Relaxed crystal structures

LiIrSn (Cmcm), relaxed in r2SCAN:
{"group": "Cmcm", "cell": {"a": 4.268, "b": 11.981, "c": 4.214}, "sites": [["Li", "4c", 0, 0.1058, 0.25], ["Sn", "4c", 0, 0.3826, 0.25], ["Ir", "4c", 0, 0.7554, 0.25]]}

TiMoSn (Cmcm), relaxed in r2SCAN:
{"group": "Cmcm", "cell": {"a": 4.656, "b": 9.475, "c": 4.855}, "sites": [["Ti", "4c", 0, 0.0972, 0.25], ["Sn", "4c", 0, 0.4068, 0.25], ["Mo", "4c", 0, 0.7528, 0.25]]}

Nb2Sn (Cmcm), relaxed in r2SCAN:
{"group": "Cmcm", "cell": {"a": 3.593, "b": 13.736, "c": 4.639}, "sites": [["Sn", "4c", 0, 0.098, 0.25], ["Nb", "4c", 0, 0.4294, 0.25], ["Nb", "4c", 0, 0.7629, 0.25]]}

NbMoSn (Cmcm), relaxed in r2SCAN:
{"group": "Cmcm", "cell": {"a": 3.432, "b": 13.503, "c": 4.712}, "sites": [["Sn", "4c", 0, 0.0995, 0.25], ["Nb", "4c", 0, 0.4215, 0.25], ["Mo", "4c", 0, 0.7679, 0.25]]}

TiMoSn (Cmcm), relaxed in r2SCAN:
{"group": "Cmcm", "cell": {"a": 3.417, "b": 13.596, "c": 4.56}, "sites": [["Sn", "4c", 0, 0.0986, 0.25], ["Ti", "4c", 0, 0.4171, 0.25], ["Mo", "4c", 0, 0.7654, 0.25]]}

Ta2Sn (Cmcm), relaxed in r2SCAN:
{"group": "Cmcm", "cell": {"a": 3.611, "b": 13.532, "c": 4.629}, "sites": [["Sn", "4c", 0, 0.0964, 0.25], ["Ta", "4c", 0, 0.4289, 0.25], ["Ta", "4c", 0, 0.7621, 0.25]]}

TaNbSn (Cmcm), relaxed in r2SCAN:
{"group": "Cmcm", "cell": {"a": 3.588, "b": 13.669, "c": 4.632}, "sites": [["Sn", "4c", 0, 0.0973, 0.25], ["Nb", "4c", 0, 0.4287, 0.25], ["Ta", "4c", 0, 0.7628, 0.25]]}

ThSn2 (Cmcm), relaxed in r2SCAN:
{"group": "Cmcm", "cell": {"a": 4.479, "b": 17.489, "c": 4.384}, "sites": [["Th", "4c", 0, 0.1052, 0.25], ["Sn", "4c", 0, 0.4419, 0.25], ["Sn", "4c", 0, 0.7494, 0.25]]}

TaNbSn (I4/mmm), relaxed in r2SCAN:
{"group": "I4/mmm", "cell": {"a": 4.046, "c": 14.592}, "sites": [["Ta", "4c", 0, 0.5, 0], ["Nb", "4e", 0, 0, 0.3429], ["Sn", "4e", 0, 0, 0.1468]]}

TaNbSn (Cmcm), relaxed in r2SCAN:
{"group": "Cmcm", "cell": {"a": 5.017, "b": 9.091, "c": 5.014}, "sites": [["Sn", "4c", 0, 0.7499, 0.25], ["Ta", "4c", 0, 0.0761, 0.25], ["Nb", "4c", 0, 0.4238, 0.25]]}
